Relaxed crystal structures

TlY2O2 (I4/mmm), relaxed in r2SCAN:
{"group": "I4/mmm", "cell": {"a": 3.83, "c": 14.068}, "sites": [["Tl", "2a", 0, 0, 0], ["Y", "4e", 0, 0, 0.3291], ["O", "4d", 0, 0.5, 0.25]]}

Y2CuO2 (I4/mmm), relaxed in r2SCAN:
{"group": "I4/mmm", "cell": {"a": 3.865, "c": 11.8}, "sites": [["Cu", "2a", 0, 0, 0], ["Y", "4e", 0, 0, 0.343], ["O", "4d", 0, 0.5, 0.25]]}

Y2HgO2 (I4/mmm), relaxed in r2SCAN:
{"group": "I4/mmm", "cell": {"a": 3.964, "c": 11.775}, "sites": [["Hg", "2a", 0, 0, 0], ["Y", "4e", 0, 0, 0.34], ["O", "4d", 0, 0.5, 0.25]]}

Y2ZnO2 (I4/mmm), relaxed in r2SCAN:
{"group": "I4/mmm", "cell": {"a": 3.935, "c": 11.671}, "sites": [["Zn", "2a", 0, 0, 0], ["Y", "4e", 0, 0, 0.3418], ["O", "4d", 0, 0.5, 0.25]]}

Y2NiO2 (I4/mmm), relaxed in r2SCAN:
{"group": "I4/mmm", "cell": {"a": 3.809, "c": 11.987}, "sites": [["Ni", "2a", 0, 0, 0], ["Y", "4e", 0, 0, 0.3437], ["O", "4d", 0, 0.5, 0.25]]}

Y2CuO2 (I4/mmm), relaxed in PBEsol:
{"group": "I4/mmm", "cell": {"a": 3.835, "c": 11.66}, "sites": [["Cu", "2a", 0, 0, 0], ["Y", "4e", 0, 0, 0.3437], ["O", "4d", 0, 0.5, 0.25]]}
